Relaxed point defects in GeSe (Pnma)

Each is one defect in a periodic cell, named by the atoms that it adds and removes. Nearby atoms may have rearranged, and its site needn't be the most stable one. Unless it was free, the lattice is the bulk crystal's, which may come from another functional.

One Se vacancy (Ge32Se31), relaxed in r2SCAN+rVV10:
63
Lattice="0 7.5954 9.0932 0 0 -18.1865 -10.9571 -15.1907 -9.0932" pbc="T T T"
Se -9.327 -12.339 -25.051
Ge -9.575 -10.43 -22.207
Se -9.326 -12.339 -20.509
Se -9.301 -8.542 -20.5
Ge -6.819 -8.536 -19.901
Se -7.092 -6.646 -18.203
Se -3.792 -4.828 -18.003
Ge -9.574 -10.445 -17.656
Ge -9.591 -6.646 -17.655
Ge -4.081 -2.857 -16.415
Se -9.34 -12.366 -15.967
Se -9.327 -8.548 -15.957
Ge -6.825 -8.537 -15.395
Ge -6.825 -4.755 -15.395
Ge -1.333 -0.994 -14.149
Se -7.108 -6.646 -13.689
Se -7.086 -2.846 -13.692
Se -3.835 -4.753 -13.558
Se -3.82 -0.961 -13.583
Ge -9.575 -10.457 -13.114
Ge -9.59 -6.646 -13.114
Ge -4.055 -2.826 -11.861
Ge -4.089 0.949 -11.886
Se -9.301 -12.345 -11.407
Se -9.326 -8.548 -11.415
Se -1.609 0.949 -11.31
Ge -6.835 -8.555 -10.853
Ge -6.835 -4.737 -10.853
Ge -1.337 -0.934 -9.585
Ge -1.337 2.833 -9.585
Se -7.059 -6.646 -9.162
Se -7.079 -2.852 -9.128
Se -3.826 -4.736 -9.029
Se -3.792 -0.868 -8.909
Ge -9.574 -10.442 -8.562
Ge -9.547 -6.646 -8.597
Ge -4.081 -2.839 -7.321
Ge -3.842 0.949 -7.077
Se -9.34 -8.522 -6.874
Se -1.604 4.66 -6.756
Ge -6.842 -8.543 -6.296
Ge -6.842 -4.749 -6.296
Ge -1.522 -0.581 -5.391
Ge -1.522 2.48 -5.391
Se -7.042 -6.646 -4.587
Se -7.086 -2.85 -4.598
Se -3.82 -4.735 -4.489
Se -3.835 -0.943 -4.465
Ge -9.529 -6.646 -4.022
Ge -4.055 -2.87 -2.767
Ge -4.107 0.949 -2.762
Se -1.613 0.949 -2.193
Se -1.58 4.759 -2.195
Ge -6.819 -4.756 -1.715
Ge -1.341 -0.947 -0.496
Ge -1.341 2.846 -0.496
Se -7.079 -2.844 -0.035
Se -3.826 -0.96 0.064
Ge -4.088 0.949 1.758
Se -1.604 4.834 2.337
Se -1.603 0.949 2.356
Ge -1.333 2.893 4.037
Se -1.58 4.735 6.898
